Relaxed point defects in Na2LiGe3S4Se2 (P-1)

Each is one defect in a periodic cell, named by the atoms that it adds and removes. Nearby atoms may have rearranged, and its site needn't be the most stable one. Unless it was free, the lattice is the bulk crystal's, which may come from another functional.

Se in place of one Ge atom (Ge17Li6Na12S24Se13, charge -1, atomic moments summing to 0.6 μB), relaxed in r2SCAN:
72
Lattice="-0.7456 -5.6322 -10.2447 -10.448 -7.9751 -0.0573 -10.7398 8.1786 -0.0742" pbc="T T T"
S -12.393 -11.152 -9.624
S -16.141 -2.977 -9.53
Ge -18.208 -3.583 -9.383
S -8.997 -3.055 -9.41
Se -10.292 -7.57 -9.257
Se -17.35 -7.514 -9.329
Ge -4.028 -3.697 -9.262
Ge -11.073 -3.643 -9.294
Se -14.034 0.606 -9.299
Li -13.13 -8.779 -8.646
Li -5.97 -8.737 -8.571
Ge -18.586 -5.723 -8.308
Li -9.639 -0.832 -8.269
Ge -11.527 -5.776 -8.245
Ge -4.429 -5.797 -8.15
S -13.626 -6.233 -7.943
S -10.205 1.706 -7.884
Se -8.704 -10.407 -7.77
Se -12.309 -2.259 -7.761
S -6.51 -6.28 -7.748
Se -5.104 -2.257 -7.652
Na -0.784 -3.999 -7.027
Na -14.952 -3.78 -6.996
Na -7.767 -3.849 -6.87
S -11.919 -9.274 -6.456
S -17.502 -5.232 -6.35
S -10.454 -5.34 -6.273
S -3.241 -5.357 -6.232
S -8.565 -1.322 -5.878
S -15.655 -1.215 -5.924
Ge -18.795 -3.409 -5.826
Ge -11.714 -3.501 -5.742
Ge -4.395 -3.464 -5.676
Na -12.898 -6.75 -5.246
Na -9.29 1.31 -5.188
Na -5.587 -6.725 -5.112
Se -2.718 -1.947 -4.74
Ge -17.319 -1.844 -4.705
Ge -10.223 -1.944 -4.631
S -10.051 3.976 -4.56
S -13.413 -4.069 -4.546
S -6.066 -3.992 -4.419
S -18.644 -0.063 -4.125
S -11.523 -0.135 -4.07
S -4.849 0.302 -3.994
Na -14.085 -1.538 -3.477
Na -21.253 -1.577 -3.372
Na -6.916 -1.483 -3.399
Se -16.688 -3.099 -2.705
S -11.882 -7.289 -2.629
Se -9.509 -3.131 -2.639
S -15.456 0.906 -2.553
S -8.352 0.91 -2.523
Se -13.412 4.599 -2.268
Ge -3.569 0.253 -2.22
Ge -17.528 0.388 -2.181
Ge -10.4 0.337 -2.121
Li -8.973 3.391 -2.116
Li -12.377 -4.853 -1.86
Li -5.059 -4.689 -1.862
Se -8.034 -6.024 -1.087
Ge -3.837 -1.905 -1.083
Ge -17.903 -1.76 -1.122
Ge -10.777 -1.814 -1.083
Se -11.607 2.121 -1.094
S -12.86 -2.409 -0.95
Se -4.604 2.096 -0.978
S -9.522 5.592 -0.907
S -5.941 -2.425 -0.777
Na -0.119 -0.106 -0.06
Na -14.118 0.175 -0.136
Na -6.995 0.128 -0.045

Se in place of one Ge atom (Ge17Li6Na12S24Se13, charge -3, atomic moments summing to 0.6 μB), loosely relaxed in r2SCAN:
72
Lattice="-0.7456 -5.6322 -10.2447 -10.448 -7.9751 -0.0573 -10.7398 8.1786 -0.0742" pbc="T T T"
Na -15.08 -5.608 -10.221
Na -7.786 -5.559 -10.165
Na -11.603 2.324 -10.199
Ge -18.233 -2.8 -9.722
S -12.467 -11.098 -9.411
S -16.079 -3.072 -9.404
Se -17.385 -7.556 -9.336
Se -10.205 -7.467 -9.252
Ge -4.121 -3.696 -9.288
Ge -11.131 -3.605 -9.269
S -9.038 -3.074 -9.319
Se -14.013 0.547 -9.157
Ge -18.644 -5.422 -8.55
Li -16.526 -0.581 -8.606
Li -9.432 -0.606 -8.452
Li -13.01 -8.868 -8.222
Ge -4.505 -5.855 -8.215
Ge -11.552 -5.761 -8.235
S -13.606 -6.315 -7.812
S -10.195 1.721 -7.846
Se -8.817 -10.456 -7.663
S -6.574 -6.331 -7.689
Se -12.425 -2.281 -7.734
Se -5.345 -2.318 -7.741
Na -14.98 -3.843 -6.907
Na -11.55 4.093 -6.871
Na -7.852 -3.904 -6.822
S -17.425 -5.267 -6.457
S -10.433 -5.271 -6.279
S -3.395 -5.313 -6.269
S -11.891 -9.331 -5.962
Ge -18.665 -3.496 -5.868
S -8.541 -1.323 -5.856
S -15.545 -1.199 -5.884
Ge -11.723 -3.451 -5.724
Ge -4.608 -3.465 -5.713
Na -9.176 1.327 -5.278
Na -12.594 -6.731 -5.126
Na -5.57 -6.734 -5.06
Ge -17.255 -1.884 -4.748
Ge -3.048 -2.037 -4.582
Ge -10.221 -1.889 -4.616
S -13.353 -4.075 -4.456
S -9.864 3.923 -4.502
S -6.235 -4.045 -4.374
S -18.588 -0.119 -4.165
S -4.389 -0.147 -4.123
S -11.474 -0.041 -4.067
Na -21.156 -1.575 -3.482
Na -14.07 -1.476 -3.408
Na -6.934 -1.497 -3.415
Se -13.127 4.761 -2.948
Se -16.625 -3.137 -2.75
Se -9.487 -3.066 -2.632
S -8.27 0.914 -2.48
S -15.489 0.959 -2.472
S -11.774 -7.312 -2.415
Ge -17.547 0.343 -2.17
Li -8.88 3.446 -2.216
Ge -3.455 0.264 -2.079
Ge -10.357 0.419 -2.117
Li -4.849 -4.182 -2.018
Li -12.309 -4.788 -1.699
Se -4.436 2.322 -1.169
Se -8.291 -6.287 -1.112
Ge -17.828 -1.816 -1.135
Ge -10.723 -1.731 -1.061
Se -11.578 2.221 -1.122
S -12.793 -2.336 -0.914
Se -4.566 -1.403 -0.884
S -9.459 5.539 -0.938
S -6.707 -3.311 -0.299

Se in place of one S atom (Ge18Li6Na12S23Se13, charge -2), relaxed in r2SCAN:
72
Lattice="-0.7456 -5.6322 -10.2447 -10.448 -7.9751 -0.0573 -10.7398 8.1786 -0.0742" pbc="T T T"
Na -11.199 -13.571 -10.293
Na -8.092 -5.772 -10.147
Se -10.147 -8.598 -9.7
S -16.16 -2.934 -9.457
S -9.067 -2.948 -9.454
S -12.514 -11.206 -9.399
Se -17.328 -7.416 -9.271
Ge -4.152 -3.739 -9.264
Ge -18.238 -3.505 -9.281
Se -14.042 0.529 -9.293
Ge -11.129 -3.729 -9.185
Li -12.651 -8.83 -8.575
Ge -11.111 -6.027 -8.254
Li -9.738 -0.813 -8.264
Li -16.684 -0.718 -8.313
Ge -4.568 -5.873 -8.205
Ge -18.596 -5.671 -8.238
Se -13.485 -6.359 -7.95
S -6.619 -6.429 -7.765
Se -12.439 -2.168 -7.784
S -10.219 1.773 -7.813
Se -5.383 -2.38 -7.716
Se -19.414 -2.193 -7.646
Na -14.931 -3.845 -7.02
Na -7.951 -3.826 -6.929
Na -0.817 -3.998 -6.83
S -3.417 -5.406 -6.266
S -17.461 -5.238 -6.291
S -10.41 -5.068 -6.191
S -8.627 -1.211 -5.966
S -11.889 -9.4 -5.862
S -15.644 -1.221 -5.893
Ge -11.82 -3.362 -5.804
Ge -4.656 -3.551 -5.726
Ge -18.74 -3.432 -5.672
Na -12.574 -6.684 -5.245
Na -5.657 -6.765 -5.112
Na -9.266 1.348 -5.075
Ge -10.333 -1.817 -4.753
S -13.48 -4.053 -4.56
Ge -3.149 -1.997 -4.617
Ge -17.275 -1.825 -4.599
S -6.325 -4.102 -4.466
S -9.967 3.939 -4.392
S -4.437 -0.173 -4.082
S -18.597 -0.012 -4.066
S -11.511 -0.017 -3.989
Na -21.11 -1.442 -3.473
Na -14.007 -1.449 -3.493
Na -7.053 -1.546 -3.447
Se -9.585 -3.193 -2.953
Se -13.257 4.973 -2.666
Se -16.541 -2.947 -2.587
S -11.747 -7.128 -2.545
S -15.449 1.044 -2.529
S -8.307 0.808 -2.425
Li -12.41 -4.598 -2.319
Ge -3.367 0.299 -2.114
Ge -17.522 0.521 -2.099
Li -5.329 -4.675 -1.989
Ge -10.375 0.226 -2.002
Li -9.025 3.241 -1.646
S -12.847 -2.482 -1.088
Ge -10.698 -2.082 -1.142
Ge -3.772 -1.845 -1.055
Ge -17.868 -1.646 -1.063
Se -4.639 2.05 -1.089
Se -11.589 2.085 -1.108
Se -8.034 -5.836 -1.003
S -5.845 -2.422 -0.921
S -9.499 5.731 -0.906
Na -14 0.163 -0.166

Se in place of one S atom (Ge18Li6Na12S23Se13, charge -4), relaxed in r2SCAN:
72
Lattice="-0.7456 -5.6322 -10.2447 -10.448 -7.9751 -0.0573 -10.7398 8.1786 -0.0742" pbc="T T T"
Na -14.791 -5.434 -10.325
Na -7.949 -5.662 -10.169
Se -10.203 -8.671 -9.709
S -12.558 -11.143 -9.458
S -16.176 -2.96 -9.51
Ge -18.51 -2.873 -9.481
S -8.998 -2.912 -9.455
Se -14.072 0.493 -9.267
Se -17.366 -7.212 -9.225
Ge -11.033 -3.762 -9.165
Ge -4.169 -3.758 -9.25
Li -12.784 -8.693 -8.81
Li -9.489 -0.542 -8.482
Ge -18.699 -5.242 -8.418
Ge -10.98 -6.07 -8.202
Ge -4.556 -5.893 -8.184
Li -16.594 -0.886 -8.16
S -13.248 -6.345 -8.022
S -10.267 1.9 -7.863
S -6.605 -6.455 -7.751
Se -12.469 -2.266 -7.837
Se -5.383 -2.375 -7.712
Na -14.961 -3.905 -7.115
Se -19.431 -1.969 -7.115
Na -11.492 4.194 -6.971
Na -7.953 -3.826 -6.909
S -17.52 -5.215 -6.397
S -3.396 -5.392 -6.264
S -10.409 -5.026 -6.122
S -8.658 -1.214 -5.987
S -15.497 -1.321 -5.881
Se -11.815 -9.415 -5.822
Ge -11.86 -3.345 -5.809
Ge -4.692 -3.572 -5.706
Ge -18.704 -3.49 -5.515
Na -12.666 -6.653 -5.308
Na -16.336 1.329 -5.21
Na -9.24 1.347 -5.197
Ge -10.379 -1.775 -4.775
S -13.499 -4.075 -4.552
Ge -17.102 -2.011 -4.565
Ge -3.204 -2.029 -4.552
S -6.362 -4.185 -4.497
S -18.46 -0.233 -4.201
S -9.847 3.806 -4.136
S -4.521 -0.213 -4.028
S -11.5 0.044 -3.982
Na -13.971 -1.425 -3.454
Na -7.089 -1.645 -3.447
Na -20.995 -1.52 -3.426
Se -9.654 -3.177 -2.986
S -15.334 0.975 -2.602
Se -13.303 4.931 -2.609
S -11.827 -7.138 -2.546
Se -16.392 -2.985 -2.456
S -8.257 0.742 -2.431
Li -12.369 -4.599 -2.317
Ge -17.454 0.486 -2.278
Ge -3.424 0.251 -2.071
Ge -10.338 0.233 -2.001
Se -8.073 -5.933 -1.673
Li -16.032 3.268 -1.723
Li -8.961 3.294 -1.701
S -12.86 -2.456 -1.087
Ge -10.696 -2.067 -1.129
Ge -17.752 -1.578 -1.066
Se -11.522 2.079 -1.066
Ge -3.831 -1.9 -1.013
Se -4.732 1.969 -1.032
S -5.911 -2.441 -0.917
S -9.394 5.779 -0.865
Na -10.232 -7.73 -0.175

Se in place of one S atom (Ge18Li6Na12S23Se13, charge -1, atomic moments summing to 0.6 μB), loosely relaxed in r2SCAN:
72
Lattice="-0.7456 -5.6322 -10.2447 -10.448 -7.9751 -0.0573 -10.7398 8.1786 -0.0742" pbc="T T T"
Na -11.481 2.543 -10.296
S -9.063 -3.041 -9.483
S -16.134 -2.933 -9.474
S -12.436 -11.148 -9.408
Se -10.262 -7.87 -9.375
Se -17.321 -7.462 -9.311
Ge -11.169 -3.654 -9.292
Ge -18.205 -3.536 -9.322
Se -14.003 0.51 -9.269
Ge -4.073 -3.723 -9.247
Li -12.87 -8.859 -8.458
Ge -11.48 -5.897 -8.281
Ge -18.563 -5.695 -8.271
Li -9.636 -0.815 -8.299
Li -16.679 -0.715 -8.31
Ge -4.488 -5.866 -8.192
Se -13.737 -6.374 -7.839
S -6.562 -6.388 -7.817
S -10.183 1.738 -7.837
Se -8.707 -10.397 -7.672
Se -5.318 -2.373 -7.702
Se -12.378 -2.204 -7.698
Na -14.95 -3.784 -6.96
Na -7.914 -3.91 -6.94
Na -11.556 4.16 -6.896
S -10.426 -5.274 -6.282
S -17.455 -5.241 -6.321
S -3.384 -5.404 -6.234
S -11.917 -9.398 -5.859
S -8.571 -1.319 -5.923
S -15.651 -1.232 -5.906
Ge -11.724 -3.481 -5.76
Ge -4.649 -3.563 -5.697
Ge -18.779 -3.446 -5.741
Na -12.615 -6.736 -5.166
Na -9.254 1.307 -5.163
Na -5.654 -6.783 -5.145
Ge -10.251 -1.92 -4.684
Ge -17.314 -1.847 -4.654
Ge -3.161 -2.001 -4.587
S -13.396 -4.087 -4.507
S -6.331 -4.139 -4.461
S -9.988 3.916 -4.437
S -11.509 -0.1 -4.094
S -18.615 -0.028 -4.101
S -4.44 -0.179 -4.038
Na -21.124 -1.473 -3.473
Na -14.039 -1.478 -3.493
Na -7.011 -1.563 -3.434
Se -9.559 -3.162 -2.724
Se -13.268 4.952 -2.65
Se -16.594 -3.015 -2.647
S -15.445 1.001 -2.559
S -11.724 -7.154 -2.503
S -8.33 0.844 -2.512
Li -12.363 -4.604 -2.198
Ge -17.511 0.458 -2.153
Ge -10.411 0.33 -2.125
Ge -3.347 0.28 -2.074
Li -5.32 -4.683 -2.017
Li -8.968 3.289 -1.767
Se -11.629 2.162 -1.2
Ge -10.774 -1.862 -1.11
Ge -17.87 -1.697 -1.097
Se -4.595 2.064 -1.052
Se -7.999 -5.921 -1.049
S -12.871 -2.412 -1.003
Ge -3.766 -1.869 -1.022
S -5.85 -2.43 -0.907
S -9.496 5.68 -0.902
Na -14.115 0.192 -0.148
Na -7.101 0.052 -0.043

S in place of one Na atom (Ge18Li6Na11S25Se12, charge +1), relaxed in r2SCAN:
72
Lattice="-0.7456 -5.6322 -10.2447 -10.448 -7.9751 -0.0573 -10.7398 8.1786 -0.0742" pbc="T T T"
Na -0.79 -5.505 -10.055
S -12.575 -11.039 -9.474
S -16.007 -3.009 -9.548
Ge -18.087 -3.569 -9.433
Se -10.292 -7.567 -9.278
Se -17.236 -7.458 -9.335
Ge -4.159 -3.77 -9.295
S -9.071 -3.146 -9.32
Se -14.014 0.472 -9.31
Ge -11.179 -3.682 -9.24
Li -13.197 -8.7 -8.894
Ge -4.57 -5.935 -8.252
Ge -18.548 -5.699 -8.339
Li -16.668 -0.793 -8.325
Li -9.545 -0.758 -8.314
Ge -11.552 -5.835 -8.198
Se -8.473 -10.234 -7.873
S -6.638 -6.473 -7.881
S -10.134 1.703 -7.872
S -13.607 -6.422 -7.809
Se -5.413 -2.452 -7.713
Se -12.392 -2.303 -7.712
Na -14.916 -3.868 -6.973
Na -7.923 -4.018 -6.847
S -17.48 -5.184 -6.356
S -3.468 -5.533 -6.322
S -10.462 -5.355 -6.238
S -0.809 -3.506 -6.183
Ge -18.642 -3.276 -6.002
S -15.595 -1.259 -5.939
S -8.535 -1.338 -5.89
S -11.847 -9.545 -5.814
Ge -4.682 -3.698 -5.78
Ge -11.706 -3.488 -5.704
Na -5.681 -6.826 -5.194
Na -9.252 1.306 -5.248
Na -12.738 -6.611 -5.119
S -10.149 4.181 -4.839
Ge -17.241 -1.836 -4.662
Ge -10.204 -1.906 -4.639
S -6.323 -4.178 -4.45
S -13.384 -4.042 -4.452
Ge -3.241 -2.17 -4.545
S -4.386 -0.265 -4.11
S -18.6 -0.079 -4.123
S -11.482 -0.062 -4.107
Na -6.978 -1.553 -3.468
Na -14.024 -1.422 -3.516
Na -21.09 -1.385 -3.218
Se -16.553 -3.057 -2.698
Se -9.515 -3.092 -2.633
S -15.402 0.959 -2.613
S -8.335 1.029 -2.563
Se -13.234 4.876 -2.649
S -11.738 -7.183 -2.517
Ge -17.456 0.422 -2.199
Ge -10.385 0.424 -2.157
Li -5.31 -4.748 -2.064
Ge -3.351 0.213 -2.096
Li -12.403 -4.653 -2.006
Li -8.669 3.22 -1.385
Se -7.93 -5.958 -1.124
Ge -17.792 -1.725 -1.121
Ge -10.754 -1.73 -1.109
Se -4.652 1.988 -1.141
Se -11.647 2.151 -1.069
S -5.844 -2.489 -0.98
S -12.852 -2.294 -1.015
Ge -3.765 -1.932 -1.038
S -9.392 5.564 -0.886
Na -7.094 0.007 -0.074
Na -14.096 0.151 -0.117

S in place of one Na atom (Ge18Li6Na11S25Se12, charge +3, atomic moments summing to 1.3 μB), relaxed in r2SCAN:
72
Lattice="-0.7456 -5.6322 -10.2447 -10.448 -7.9751 -0.0573 -10.7398 8.1786 -0.0742" pbc="T T T"
S -12.38 -11.409 -9.686
S -9.112 -2.803 -9.597
S -16.086 -2.828 -9.488
Ge -11.178 -3.529 -9.37
Se -17.123 -7.387 -9.275
Ge -4.171 -3.852 -9.316
Ge -18.144 -3.481 -9.349
Se -10.25 -7.527 -9.237
Se -14.183 0.305 -9.247
Li -13.253 -8.457 -8.363
Ge -18.465 -5.684 -8.264
Ge -11.433 -5.687 -8.278
Ge -4.527 -5.986 -8.184
Li -16.843 -0.746 -8.107
Li -9.74 -0.707 -8.13
S -13.548 -6.083 -7.932
S -10.085 1.788 -7.913
S -6.625 -6.346 -7.834
Se -5.102 -2.316 -7.795
Se -12.333 -2.198 -7.753
Se -8.642 -10.363 -7.683
Na -14.926 -3.711 -6.973
Na -7.847 -3.851 -6.91
Na -11.453 4.117 -6.906
S -3.347 -5.446 -6.313
S -17.384 -5.195 -6.32
S -10.376 -5.25 -6.314
S -11.902 -9.357 -5.919
S -8.579 -1.318 -5.89
S -15.638 -1.182 -5.87
Ge -11.687 -3.454 -5.767
Ge -18.709 -3.418 -5.762
Ge -4.575 -3.597 -5.739
Na -12.721 -6.681 -5.381
Na -9.23 1.305 -5.202
Na -5.686 -6.779 -5.103
Ge -3.098 -2.032 -4.621
Ge -10.243 -1.9 -4.626
Ge -17.276 -1.842 -4.621
S -13.365 -4.087 -4.532
S -6.29 -4.126 -4.546
S -9.926 3.907 -4.474
S -4.373 -0.174 -4.092
S -11.538 -0.1 -4.079
S -18.65 -0.103 -4.025
Na -7.014 -1.573 -3.509
Na -21.058 -1.628 -3.428
Na -14.059 -1.472 -3.436
Se -13.239 4.94 -2.666
Se -9.636 -3.164 -2.629
Se -16.545 -3.076 -2.649
S -8.36 0.819 -2.49
S -15.475 0.896 -2.498
S -11.731 -7.318 -2.352
Li -12.335 -4.299 -2.312
Li -8.731 3.288 -2.271
Li -5.377 -4.802 -2.086
Ge -17.545 0.385 -2.096
Ge -10.45 0.351 -2.128
Ge -3.526 0.153 -2.045
Se -7.916 -5.905 -1.067
Se -11.705 2.149 -1.147
Se -4.571 2.086 -1.141
S -5.94 -2.524 -1.02
Ge -3.851 -2.041 -1.018
Ge -17.732 -1.814 -1
Ge -10.794 -1.791 -1.027
S -12.846 -2.471 -0.761
S -9.254 5.226 -0.648
S -11.137 -7.531 -0.379
Na -7.145 -0.077 -0.086
Na -14.083 0.223 -0.122

S in place of one Na atom (Ge18Li6Na11S25Se12, charge -1), loosely relaxed in r2SCAN:
72
Lattice="-0.7456 -5.6322 -10.2447 -10.448 -7.9751 -0.0573 -10.7398 8.1786 -0.0742" pbc="T T T"
Na -14.963 -5.55 -10.291
Na -7.826 -5.589 -10.26
S -12.442 -11.082 -9.436
Ge -11.157 -3.672 -9.357
S -16.194 -3.107 -9.364
S -9.095 -3.056 -9.418
Se -17.389 -7.611 -9.322
Se -10.298 -7.584 -9.328
Se -13.892 0.6 -9.293
Ge -4.07 -3.692 -9.246
Ge -18.237 -3.945 -9.079
Li -9.932 -0.668 -8.788
Li -12.958 -8.856 -8.293
Ge -11.546 -5.811 -8.288
Li -16.857 -0.869 -8.299
Ge -4.449 -5.846 -8.185
S -13.6 -6.359 -7.873
S -10.35 1.661 -7.856
S -6.514 -6.421 -7.832
Se -19.466 -2.291 -7.766
Se -12.44 -2.329 -7.819
Ge -18.633 -6.169 -7.738
Se -5.296 -2.311 -7.722
Na -7.819 -4.062 -7.012
Na -14.952 -3.779 -6.944
Na -11.534 4.118 -6.893
S -10.435 -5.313 -6.334
S -8.769 -1.484 -6.277
S -3.395 -5.353 -6.215
S -17.344 -4.971 -6.13
S -11.961 -9.366 -5.9
S -15.682 -1.177 -5.901
S -7.771 0.272 -5.882
Ge -11.737 -3.491 -5.807
Ge -4.681 -3.514 -5.701
Ge -18.845 -3.357 -5.695
Na -12.678 -6.723 -5.203
Na -5.641 -6.718 -5.086
Ge -10.328 -1.856 -4.69
Ge -17.363 -1.766 -4.656
Ge -3.17 -1.979 -4.579
S -13.385 -4.061 -4.531
S -6.417 -4.051 -4.545
S -10.053 3.985 -4.422
S -11.439 0.012 -4.182
S -18.624 0.068 -4.079
S -4.449 -0.154 -4.014
Na -10.38 -9.564 -3.452
Na -14.061 -1.421 -3.502
Na -6.927 -1.51 -3.329
Se -9.514 -3.05 -2.747
Se -16.648 -3.002 -2.68
Se -13.179 5.029 -2.657
S -11.73 -7.098 -2.526
S -15.453 1.002 -2.505
S -8.268 0.905 -2.421
Li -8.879 3.441 -2.262
Ge -10.346 0.423 -2.208
Ge -3.339 0.309 -2.071
Ge -17.528 0.467 -2.114
Li -12.398 -4.643 -2.022
Li -16.096 3.251 -1.422
Ge -10.79 -1.726 -1.164
Se -11.664 2.134 -1.159
Ge -17.884 -1.693 -1.085
Se -4.586 2.097 -1.06
S -12.856 -2.349 -1.032
Ge -3.694 -1.846 -1.011
S -9.521 5.655 -0.975
Se -7.986 -6.009 -0.899
S -5.761 -2.469 -0.854
Na -10.368 -7.91 -0.066

S in place of one Na atom (Ge18Li6Na11S25Se12, charge -3), loosely relaxed in r2SCAN:
72
Lattice="-0.7456 -5.6322 -10.2447 -10.448 -7.9751 -0.0573 -10.7398 8.1786 -0.0742" pbc="T T T"
Na -15.074 -5.577 -10.307
Na -7.781 -5.569 -10.249
Se -16.874 -8.108 -9.775
S -16.022 -2.915 -9.632
S -12.596 -10.778 -9.471
Ge -18.136 -3.651 -9.454
Ge -11.172 -3.661 -9.256
S -9.054 -3.265 -9.254
Se -10.396 -7.583 -9.199
Ge -4.138 -3.584 -9.224
Se -13.998 0.551 -9.25
Li -9.14 -0.84 -8.944
Ge -18.998 -5.995 -8.668
Li -16.669 -0.75 -8.458
S -10.832 2.464 -8.535
Li -13.142 -8.724 -8.213
Ge -11.636 -5.789 -8.21
Ge -4.41 -5.78 -8.198
Se -8.639 -10.193 -7.921
S -13.712 -6.307 -7.82
S -6.486 -6.303 -7.797
Se -12.487 -2.37 -7.746
Se -5.422 -2.354 -7.593
S -10.44 0.689 -7.471
Na -15.089 -3.843 -7.066
Na -0.886 -3.633 -6.942
Na -7.906 -4.02 -6.751
S -17.745 -5.195 -6.665
S -3.294 -5.3 -6.252
S -10.524 -5.349 -6.245
Ge -18.846 -3.337 -6.072
S -15.62 -1.205 -6.116
S -12.036 -9.206 -5.828
Ge -11.751 -3.469 -5.733
S -8.468 -1.425 -5.74
Ge -4.652 -3.558 -5.636
Na -16.26 1.37 -5.233
Na -9.169 1.356 -5.161
Na -12.819 -6.637 -5.117
Ge -17.322 -1.861 -4.926
S -10.029 4.089 -4.654
Ge -10.219 -1.93 -4.606
S -13.443 -4.008 -4.508
Ge -3.221 -1.93 -4.531
S -6.253 -4.227 -4.349
S -18.525 -0.056 -4.205
S -11.454 -0.07 -4.056
S -4.57 -0.164 -3.955
Na -14.072 -1.467 -3.55
Na -7.014 -1.655 -3.321
Na -21.048 -1.297 -3.26
Se -16.576 -3.164 -3.066
S -15.28 0.874 -2.65
Se -9.614 -3.147 -2.576
S -11.844 -7.004 -2.507
Se -2.469 -3.084 -2.532
S -8.289 0.95 -2.502
Li -8.79 3.534 -2.457
Ge -17.374 0.351 -2.243
Ge -10.36 0.407 -2.107
Ge -3.415 0.375 -2.02
Li -12.4 -4.599 -1.819
Li -15.996 3.307 -1.814
Se -7.756 -5.891 -1.391
Ge -17.568 -1.905 -1.246
Ge -10.82 -1.731 -1.06
Se -11.616 2.178 -1.094
S -12.913 -2.21 -1.01
Ge -3.755 -1.787 -0.964
Se -4.699 2.151 -1.015
S -9.209 5.462 -0.991
S -5.83 -2.409 -0.855

S in place of one Na atom (Ge18Li6Na11S25Se12, charge +2, atomic moments summing to 0.7 μB), relaxed in r2SCAN:
72
Lattice="-0.7456 -5.6322 -10.2447 -10.448 -7.9751 -0.0573 -10.7398 8.1786 -0.0742" pbc="T T T"
Na -7.902 -5.64 -10.288
S -12.347 -11.369 -9.733
S -9.001 -3.002 -9.457
S -16.094 -2.912 -9.477
Ge -18.159 -3.515 -9.352
Se -17.261 -7.396 -9.343
Ge -4.128 -3.835 -9.34
Ge -11.077 -3.583 -9.304
Se -10.276 -7.561 -9.195
Se -14.185 0.27 -9.21
Li -13.236 -8.489 -8.316
Ge -18.568 -5.696 -8.275
Li -9.697 -0.769 -8.264
Ge -4.485 -5.973 -8.217
Ge -11.471 -5.723 -8.23
Li -16.709 -0.744 -8.211
S -13.588 -6.124 -7.897
S -10.164 1.733 -7.862
S -6.578 -6.342 -7.842
Se -5.079 -2.308 -7.806
Se -8.665 -10.371 -7.71
Se -12.294 -2.237 -7.728
Na -14.943 -3.744 -6.976
Na -7.878 -3.88 -6.926
Na -11.444 4.119 -6.936
S -3.315 -5.418 -6.336
S -10.411 -5.309 -6.252
S -17.432 -5.213 -6.347
S -11.911 -9.349 -5.914
S -8.57 -1.33 -5.859
S -15.617 -1.215 -5.892
Ge -4.564 -3.588 -5.756
Ge -18.739 -3.424 -5.782
Ge -11.678 -3.476 -5.729
Na -12.768 -6.687 -5.345
Na -9.258 1.302 -5.187
Na -5.625 -6.786 -5.148
Ge -17.288 -1.84 -4.67
S -6.271 -4.132 -4.556
Ge -3.098 -2.038 -4.606
Ge -10.224 -1.918 -4.595
S -13.372 -4.084 -4.5
S -9.952 3.915 -4.488
S -4.383 -0.195 -4.068
S -18.615 -0.049 -4.112
S -11.53 -0.123 -4.036
Na -7.001 -1.57 -3.483
Na -21.016 -1.587 -3.435
Na -14.076 -1.477 -3.43
Se -16.61 -3.034 -2.657
Se -13.222 4.944 -2.655
Se -9.616 -3.173 -2.586
S -15.439 0.931 -2.553
S -8.346 0.837 -2.492
S -11.701 -7.278 -2.393
Li -12.376 -4.342 -2.253
Ge -17.515 0.436 -2.173
Li -5.347 -4.755 -2.085
Ge -10.42 0.347 -2.099
Li -8.825 3.338 -2.093
Ge -3.476 0.164 -2.042
Se -4.521 2.118 -1.17
Se -7.904 -5.896 -1.095
Ge -17.878 -1.755 -1.075
Se -11.626 2.153 -1.085
S -5.912 -2.486 -1.006
Ge -3.815 -2.017 -0.994
Ge -10.791 -1.797 -0.999
S -12.854 -2.452 -0.754
S -9.45 5.515 -0.845
S -11.139 -7.521 -0.405
Na -14.123 0.228 -0.11

S in place of one Na atom (Ge18Li6Na11S25Se12, charge -2, atomic moments summing to 0.7 μB), loosely relaxed in r2SCAN:
72
Lattice="-0.7456 -5.6322 -10.2447 -10.448 -7.9751 -0.0573 -10.7398 8.1786 -0.0742" pbc="T T T"
Na -7.816 -5.622 -10.242
Se -17.2 -7.731 -9.618
S -15.967 -2.903 -9.62
S -12.598 -10.811 -9.503
Ge -18.046 -3.647 -9.458
Ge -11.183 -3.691 -9.254
S -9.061 -3.303 -9.283
Se -10.424 -7.616 -9.203
Ge -4.142 -3.61 -9.246
Se -14.021 0.535 -9.246
Li -9.257 -0.932 -9.094
S -10.62 2.378 -8.703
Li -16.64 -0.696 -8.469
Ge -18.745 -5.909 -8.429
Li -13.132 -8.771 -8.198
Ge -11.64 -5.813 -8.197
Ge -4.435 -5.792 -8.204
Se -8.571 -10.302 -7.908
S -13.72 -6.324 -7.829
S -6.51 -6.309 -7.8
Se -12.436 -2.335 -7.745
Se -5.42 -2.353 -7.628
S -10.097 0.682 -7.51
Na -15.003 -3.805 -7.033
Na -0.851 -3.756 -7.03
Na -7.924 -4 -6.774
S -17.53 -5.158 -6.425
S -3.316 -5.303 -6.263
S -10.527 -5.357 -6.24
S -15.622 -1.184 -6.08
Ge -18.779 -3.35 -5.982
S -12.019 -9.268 -5.84
Ge -4.667 -3.551 -5.655
Ge -11.745 -3.471 -5.727
S -8.468 -1.417 -5.718
Na -16.281 1.395 -5.255
Na -12.824 -6.655 -5.135
Na -9.1 1.338 -5.084
Ge -17.314 -1.799 -4.868
S -10.019 4.031 -4.676
Ge -10.223 -1.936 -4.592
S -13.447 -4.005 -4.512
Ge -3.222 -1.952 -4.543
S -6.273 -4.213 -4.369
S -18.579 0.01 -4.237
S -11.46 -0.069 -4.069
S -4.564 -0.181 -3.974
Na -14.062 -1.427 -3.571
Na -10.39 -9.493 -3.288
Na -7.016 -1.656 -3.307
Se -16.572 -3.06 -2.953
Se -9.645 -3.16 -2.56
S -15.364 0.899 -2.637
S -11.847 -7.02 -2.525
Se -2.503 -3.131 -2.545
S -8.319 0.928 -2.461
Li -8.801 3.485 -2.479
Ge -17.467 0.432 -2.272
Ge -10.396 0.384 -2.098
Ge -3.413 0.35 -2.042
Li -12.394 -4.609 -1.855
Li -5.27 -4.814 -1.811
Se -7.799 -5.857 -1.267
Ge -17.769 -1.788 -1.302
Ge -10.87 -1.755 -1.053
Se -11.661 2.141 -1.075
S -9.342 5.413 -1.084
S -12.971 -2.228 -1.034
Ge -3.761 -1.808 -0.976
Se -4.732 2.089 -1.02
S -5.837 -2.427 -0.848
Na -14.202 0.157 -0.114
